Orthorhombic Sr2Zn3NiSi4N2 from first principles

This crystal was modelled from SrNi2Si2N (I4/mmm; itself a constructed crystal) by replacing 75% of the Ni by Zn in an ordered pattern.

We optimised the atoms and lattice with plane-wave r2SCAN, keeping the symmetry. For comparison we relaxed it with the hybrid HSE06 and PBEsol.

Computing times, on virtual CPUs of a shared AMD EPYC server
Method | k-points | One run
r2SCAN | 6×6×6 | 1.8 min on 1 CPU
PBEsol | 6×6×6 | 66 s on 1 CPU
HSE06 | 6×6×6 | 80 s on 6 CPUs
PBEsol+DMFT (w2dynamics) | 6×6×6 | not given
One run is the wall time to compute the 12-atom cell from scratch, at fixed geometry with those k-points, plus any analysis of its bands, orbitals and charges, which differs between methods. DMFT's k-points and times are for primitive cells, which can have fewer atoms, and one run covers its bands and all the iterations of its loop.

The properties listed below are for a state with no moment on Ni. HSE06 tends to make a metal's bands too wide and its moments too large, so a GGA is often nearer to measurement. The density of states is a broadened average over interpolated bands, and can be 20% or more from the value at the Fermi level itself.

The crystal is orthorhombic (C222). Its primitive cell in fractional coordinates:
a, b, c = 5.652, 5.617, 6.75 Å; α, β, γ = 90°, 65.25°, 90°
N 0.5 0.0038 0
N 0 0.4962 0
Si 0.3759 0.0188 0.28
Si 0.8441 0.4812 0.28
Si 0.1559 0.4812 0.72
Si 0.6241 0.0188 0.72
Zn 0 0.25 0.5
Zn 0.5 0.75 0.5
Zn 0 0.75 0.5
Ni 0.5 0.25 0.5
Sr 0 0.9916 0
Sr 0.5 0.5084 0

Property | r2SCAN | HSE06 | PBEsol
Formation energy (eV/atom) | −0.560 | −0.461 | −0.544
Volume per atom (Å³) | 16.22 | 16.39 | 15.97
Bulk modulus (GPa) | n/a | n/a | 99
Density of states within 0.4 eV of E_F (states/eV per atom) | 0.23 | 0.18 | 0.25
Shear modulus (GPa) | n/a | n/a | 50
Debye temperature from elasticity (K) | n/a | n/a | 417

It has no band gap in r2SCAN. It has none in HSE06 either. Dynamical mean-field theory (PBEsol+DMFT in w2dynamics; U = 8.9 eV and J = 0.93 eV on Ni d; a static U of 6 eV on N p) describes the paramagnet at 600 K. Such results depend on U and J, and some true Mott insulators stay metals. The paramagnet is a Fermi liquid. It has a mass enhancement of 1.1 and no large unscreened d moment.

At 0 K, r2SCAN finds no imaginary vibration at the zone centre. Its r2SCAN energy of mixing from SrNi2Si2N and SrZn2Si2N in the I4/mmm structure is −13 meV/atom.